Relaxed structures: R-3 MgPSe3(0001) on Fd-3m Ge(111)

3 cells of MgPSe3(0001) on 7 of Ge(111), with [1-100] along [2-31]; the film is strained by −4.4% and −4.4% in the plane and +3.0% along its normal. The learned potential PET-MAD placed the film on the substrate, for up to three pairs of terminations. DFT then relaxed up to 6 Å on each side of the interface, with the rest of the substrate held and the rest of the film rigid, and the same atoms of each slab alone.

The interface (98 Ge, 7 H, 18 Mg, 18 P and 54 Se atoms), relaxed in r2SCAN+rVV10:
195
Lattice="-2.0004 10.3944 0 -8.0016 -6.9296 0 0 0 56" pbc="T T F"
H -7.991 -2.309 6.842
H -3.99 -2.309 6.842
H -5.991 1.156 6.842
H -1.99 1.156 6.842
H -7.991 4.621 6.842
H -3.99 4.621 6.842
H -1.99 8.085 6.842
Ge -7.993 -2.308 8.384
Ge -3.992 -2.308 8.384
Ge -5.992 1.157 8.384
Ge -1.992 1.157 8.384
Ge -7.993 4.622 8.384
Ge -3.992 4.622 8.384
Ge -1.992 8.086 8.384
Ge -7.994 -4.618 9.163
Ge -5.993 -1.153 9.163
Ge -1.992 -1.153 9.163
Ge -7.994 2.312 9.163
Ge -3.993 2.312 9.163
Ge -5.993 5.776 9.163
Ge -1.992 5.776 9.163
Ge -7.994 -4.619 11.608
Ge -5.994 -1.154 11.608
Ge -1.993 -1.154 11.608
Ge -7.994 2.31 11.608
Ge -3.993 2.31 11.608
Ge -5.994 5.775 11.608
Ge -1.993 5.775 11.608
Ge -5.994 -3.464 12.43
Ge -7.995 0 12.43
Ge -3.994 0 12.43
Ge -9.995 3.465 12.43
Ge -5.994 3.465 12.43
Ge -1.994 3.465 12.43
Ge -3.994 6.93 12.43
Ge -6.001 -3.465 14.879
Ge -8.002 0 14.879
Ge -4.001 0 14.879
Ge 0 0 14.879
Ge -6.001 3.465 14.879
Ge -2 3.465 14.879
Ge -4.001 6.93 14.879
Ge -8.002 -2.31 15.696
Ge -4.001 -2.31 15.696
Ge -6.001 1.155 15.696
Ge -2 1.155 15.696
Ge -8.002 4.62 15.696
Ge -4.001 4.62 15.696
Ge -2 8.084 15.696
Ge -8.002 -2.31 18.146
Ge -4.001 -2.31 18.146
Ge -6.001 1.155 18.146
Ge -2 1.155 18.146
Ge -8.002 4.62 18.146
Ge -4.001 4.62 18.146
Ge -2 8.084 18.146
Ge -8.002 -4.62 18.963
Ge -6.001 -1.155 18.963
Ge -2 -1.155 18.963
Ge -8.002 2.31 18.963
Ge -4.001 2.31 18.963
Ge -6.001 5.775 18.963
Ge -2 5.775 18.963
Ge -8.002 -4.62 21.413
Ge -6.001 -1.155 21.413
Ge -2 -1.155 21.413
Ge -8.002 2.31 21.413
Ge -4.001 2.31 21.413
Ge -6.001 5.775 21.413
Ge -2 5.775 21.413
Ge -6.001 -3.465 22.229
Ge -8.002 0 22.229
Ge -4.001 0 22.229
Ge 0 0 22.229
Ge -6.001 3.465 22.229
Ge -2 3.465 22.229
Ge -4.001 6.93 22.229
Ge -6.009 -3.454 24.683
Ge -8 -0.01 24.692
Ge -4.002 0.003 24.703
Ge -5.992 3.465 24.682
Ge -2.014 3.468 24.692
Ge -3.997 6.937 24.69
Ge -2.011 10.382 24.683
Ge -8.01 -2.328 25.52
Ge -4.001 -2.325 25.511
Ge -6.013 1.161 25.512
Ge -1.988 1.16 25.514
Ge -8.005 4.616 25.452
Ge -4.011 4.632 25.52
Ge -1.985 8.081 25.518
Ge -8.012 -2.172 28.002
Ge -3.999 -2.181 27.992
Ge -5.886 1.119 27.988
Ge -2.091 1.102 27.992
Ge -7.996 4.629 27.956
Ge -3.88 4.576 28
Ge -2.09 8.014 27.996
Ge -8.059 -4.566 28.426
Ge -7.994 2.236 28.421
Ge -5.919 5.822 28.423
Ge -1.984 -1.156 28.955
Ge -6 -1.142 28.955
Ge -3.985 2.323 28.974
Ge -1.992 5.78 29.024
Se -4.725 -1.922 31.728
Se -1.996 0.35 31.736
Se -5.33 1.583 31.736
Se -7.33 -4.21 31.798
Se -8.715 2.708 31.801
Se -6.01 4.978 31.796
Se -8.068 -0.797 31.873
Se -2.684 3.915 31.881
Se -3.296 7.288 31.877
P -7.341 1.15 32.49
P -1.364 2.307 32.491
P -5.347 6.946 32.488
Mg -4.019 0.002 33.478
Mg -6.669 -2.291 33.577
Mg -4.677 3.449 33.582
Mg -8.018 4.623 33.551
Mg -2.702 9.246 33.582
Mg -2.015 5.778 33.685
P -7.375 1.173 34.714
P -1.327 2.327 34.716
P -5.35 6.907 34.713
Se -7.979 -6.195 35.329
Se -5.403 -3.863 35.327
Se -2.708 -1.493 35.313
Se -5.97 -0.382 35.313
Se -3.375 1.883 35.316
Se -6.671 3.138 35.328
Se -8.64 -2.654 35.397
Se -9.405 0.789 35.4
Se -4.007 5.337 35.4
Se -7.358 -4.264 38.723
Se -4.647 -1.911 38.717
Se -8.041 -0.74 38.72
Se -2.039 0.415 38.72
Se -5.358 1.511 38.723
Se -8.648 2.708 38.717
Se -2.647 3.863 38.717
Se -6.04 5.035 38.72
Se -3.357 7.286 38.723
P -6.681 -2.304 39.368
P -4.681 3.471 39.368
P -2.681 9.245 39.368
Mg -4.015 0.004 40.486
Mg -7.35 1.161 40.479
Mg -1.349 2.316 40.479
Mg -8.016 4.624 40.486
Mg -2.015 5.779 40.486
Mg -5.35 6.935 40.479
P -6.682 -2.303 41.597
P -4.682 3.472 41.597
P -2.681 9.247 41.597
Se -8.003 -6.119 42.244
Se -5.327 -3.87 42.244
Se -8.716 -2.698 42.244
Se -2.715 -1.543 42.244
Se -6.003 -0.344 42.244
Se -9.328 0.75 42.244
Se -3.327 1.905 42.244
Se -6.716 3.076 42.244
Se -4.003 5.43 42.244
Se -7.377 -4.205 45.605
Se -4.691 -1.957 45.603
Se -7.981 -0.757 45.603
Se -1.98 0.398 45.603
Se -5.377 1.57 45.605
Se -8.692 2.663 45.603
Se -2.691 3.818 45.603
Se -5.981 5.018 45.603
Se -3.377 7.345 45.605
P -4.016 0.005 46.252
P -8.017 4.624 46.252
P -2.016 5.779 46.252
Mg -6.683 -2.305 47.36
Mg -7.353 1.16 47.367
Mg -1.351 2.315 47.367
Mg -4.682 3.469 47.36
Mg -5.352 6.935 47.367
Mg -2.682 9.244 47.36
P -4.018 0.002 48.479
P -8.019 4.622 48.479
P -2.018 5.777 48.479
Se -8.053 -6.165 49.129
Se -5.339 -3.815 49.132
Se -8.657 -2.716 49.129
Se -2.656 -1.561 49.129
Se -6.053 -0.39 49.129
Se -9.34 0.805 49.132
Se -3.338 1.96 49.132
Se -6.656 3.058 49.129
Se -4.052 5.384 49.129

The strained slab of R-3 MgPSe3(0001) alone (18 Mg, 18 P and 54 Se atoms), relaxed in r2SCAN+rVV10:
90
Lattice="-2.0004 10.3944 0 -8.0016 -6.9296 0 0 0 30.72" pbc="T T F"
Se -7.32 -4.222 6.713
Se -4.712 -1.896 6.713
Se -8.033 -0.806 6.713
Se -2.031 0.349 6.713
Se -5.319 1.553 6.712
Se -8.713 2.723 6.713
Se -2.712 3.879 6.712
Se -6.032 4.969 6.714
Se -3.318 7.327 6.712
P -7.355 1.155 7.355
P -1.355 2.31 7.355
P -5.354 6.93 7.355
Mg -6.688 -2.308 8.475
Mg -4.022 0.003 8.467
Mg -4.687 3.466 8.475
Mg -8.023 4.622 8.467
Mg -2.022 5.777 8.467
Mg -2.687 9.241 8.474
P -7.355 1.158 9.591
P -1.355 2.314 9.591
P -5.354 6.933 9.591
Se -7.995 -6.184 10.232
Se -5.392 -3.861 10.233
Se -8.68 -2.653 10.233
Se -2.679 -1.498 10.232
Se -5.993 -0.41 10.233
Se -9.392 0.758 10.233
Se -3.392 1.913 10.234
Se -6.679 3.121 10.232
Se -3.993 5.365 10.233
Se -7.362 -4.27 13.6
Se -4.651 -1.918 13.595
Se -8.044 -0.746 13.597
Se -2.043 0.408 13.597
Se -5.362 1.505 13.6
Se -8.652 2.702 13.595
Se -2.651 3.857 13.595
Se -6.044 5.028 13.597
Se -3.361 7.279 13.6
P -6.685 -2.311 14.245
P -4.685 3.464 14.245
P -2.684 9.239 14.245
Mg -4.019 -0.002 15.363
Mg -7.354 1.154 15.356
Mg -1.353 2.309 15.356
Mg -8.02 4.617 15.363
Mg -2.019 5.772 15.363
Mg -5.353 6.929 15.356
P -6.686 -2.309 16.474
P -4.685 3.465 16.474
P -2.685 9.24 16.474
Se -8.007 -6.125 17.121
Se -5.331 -3.877 17.121
Se -8.72 -2.705 17.121
Se -2.719 -1.55 17.121
Se -6.007 -0.351 17.121
Se -9.332 0.743 17.121
Se -3.331 1.898 17.121
Se -6.72 3.07 17.121
Se -4.006 5.424 17.121
Se -7.381 -4.211 20.482
Se -4.695 -1.963 20.48
Se -7.985 -0.763 20.481
Se -1.984 0.392 20.481
Se -5.381 1.563 20.482
Se -8.696 2.657 20.48
Se -2.695 3.811 20.48
Se -5.984 5.012 20.481
Se -3.38 7.338 20.482
P -4.02 -0.002 21.129
P -8.021 4.618 21.129
P -2.019 5.773 21.129
Mg -6.686 -2.312 22.237
Mg -7.356 1.154 22.244
Mg -1.355 2.308 22.244
Mg -4.686 3.463 22.237
Mg -5.356 6.928 22.244
Mg -2.686 9.237 22.237
P -4.022 -0.004 23.356
P -8.023 4.615 23.356
P -2.022 5.77 23.356
Se -8.057 -6.171 24.006
Se -5.343 -3.821 24.009
Se -8.661 -2.723 24.007
Se -2.659 -1.568 24.007
Se -6.056 -0.397 24.006
Se -9.343 0.798 24.009
Se -3.342 1.953 24.009
Se -6.66 3.052 24.007
Se -4.056 5.378 24.006
